Relaxed structures: P4/mmm FePt(001) on Fd-3m MgAl2O4(100)

4 cells of FePt(001) on 1 of MgAl2O4(100), with [010] along [011]; the film is strained by +4.5% and +4.5% in the plane and −5.0% along its normal. The learned potential PET-MAD placed the film on the substrate, for up to three pairs of terminations. DFT then relaxed up to 6 Å on each side of the interface, with the rest of the substrate held and the rest of the film rigid, and the same atoms of each slab alone.

The interface (18 Al, 16 Fe, 9 Mg, 36 O and 16 Pt atoms), relaxed in r2SCAN+rVV10:
95
Lattice="5.7005 0 0 0 5.7005 0 0 0 46.08" pbc="T T F"
O 1.285 3.203 6.866
O 4.088 4.568 7.415
Al 5.66 3.941 7.5
Mg 2.751 3.095 8.037
O 5.614 1.124 9.11
Al 4.183 5.614 9.149
O 2.785 1.272 9.216
O 0.094 4.374 9.24
Al 1.347 0.054 9.474
O 2.715 4.439 9.486
Mg 0.008 2.702 10.28
O 4.086 0.012 11.159
O 1.56 0.078 11.278
Al 2.87 1.448 11.303
Al 2.835 4.282 11.323
O 1.573 2.844 11.426
O 4.125 2.849 11.403
Mg 5.639 5.698 12.325
O 2.85 1.578 13.217
O 2.85 4.122 13.217
Al 1.425 2.85 13.325
Al 4.275 2.85 13.325
O 0 1.578 13.433
O 0 4.122 13.433
Mg 2.85 0 14.333
O 1.272 2.85 15.232
O 4.429 2.85 15.232
Al 0 1.425 15.34
Al 0 4.275 15.34
O 1.272 0 15.449
O 4.429 0 15.449
Mg 2.85 2.85 16.348
O 0 1.272 17.247
O 0 4.429 17.247
Al 1.425 0 17.356
Al 4.275 0 17.356
O 2.85 1.272 17.464
O 2.85 4.429 17.464
Mg 0 2.85 18.364
O 1.578 0 19.263
O 4.122 0 19.263
Al 2.85 1.425 19.371
Al 2.85 4.275 19.371
O 1.578 2.85 19.48
O 4.122 2.85 19.48
Mg 5.699 0 20.398
O 2.855 1.578 21.279
O 2.854 4.123 21.279
Al 1.432 2.85 21.392
Al 4.274 2.85 21.378
O 0.008 1.594 21.504
O 0.008 4.106 21.504
Mg 2.908 0 22.403
O 1.282 2.851 23.3
O 4.389 2.85 23.329
O 4.517 0 23.417
Al 5.651 1.429 23.411
Al 5.651 4.272 23.411
O 1.343 0 23.571
Mg 2.827 2.85 24.473
O 0.155 1.433 25.342
O 0.156 4.267 25.342
Al 1.188 0 25.355
Fe 4.927 1.594 26.938
Fe 4.927 4.107 26.938
Fe 2.39 1.533 27.095
Fe 2.39 4.168 27.095
Pt 0.793 0 28.557
Pt 3.688 0 28.698
Pt 0.772 2.851 28.737
Pt 3.645 2.851 28.922
Fe 2.187 1.343 30.481
Fe 5.137 1.365 30.487
Fe 5.137 4.336 30.487
Fe 2.187 4.359 30.481
Pt 0.812 0 32.254
Pt 3.662 0 32.254
Pt 0.812 2.851 32.254
Pt 3.662 2.851 32.254
Fe 2.237 1.426 34.017
Fe 5.087 1.426 34.017
Fe 2.237 4.276 34.017
Fe 5.087 4.276 34.017
Pt 0.812 0 35.779
Pt 3.662 0 35.779
Pt 0.812 2.851 35.779
Pt 3.662 2.851 35.779
Fe 2.237 1.426 37.542
Fe 5.087 1.426 37.542
Fe 2.237 4.276 37.542
Fe 5.087 4.276 37.542
Pt 0.812 0 39.304
Pt 3.662 0 39.304
Pt 0.812 2.851 39.304
Pt 3.662 2.851 39.304

The strained slab of P4/mmm FePt(001) alone (16 Fe and 16 Pt atoms), relaxed in r2SCAN+rVV10:
32
Lattice="5.7005 0 0 0 5.7005 0 0 0 25.6" pbc="T T F"
Fe 2.02 1.426 6.667
Fe 4.87 1.426 6.667
Fe 2.02 4.276 6.667
Fe 4.87 4.276 6.667
Pt 0.595 0.002 8.382
Pt 3.445 0.002 8.382
Pt 0.595 2.852 8.382
Pt 3.445 2.852 8.382
Fe 2.02 1.427 10.153
Fe 4.87 1.427 10.153
Fe 2.02 4.277 10.153
Fe 4.87 4.277 10.153
Pt 0.595 0.001 11.919
Pt 3.445 0.001 11.919
Pt 0.595 2.852 11.919
Pt 3.445 2.852 11.919
Fe 2.02 1.427 13.681
Fe 4.87 1.427 13.681
Fe 2.02 4.277 13.681
Fe 4.87 4.277 13.681
Pt 0.595 0.001 15.444
Pt 3.445 0.001 15.444
Pt 0.595 2.852 15.444
Pt 3.445 2.852 15.444
Fe 2.02 1.427 17.206
Fe 4.87 1.427 17.206
Fe 2.02 4.277 17.206
Fe 4.87 4.277 17.206
Pt 0.595 0.001 18.969
Pt 3.445 0.001 18.969
Pt 0.595 2.852 18.969
Pt 3.445 2.852 18.969
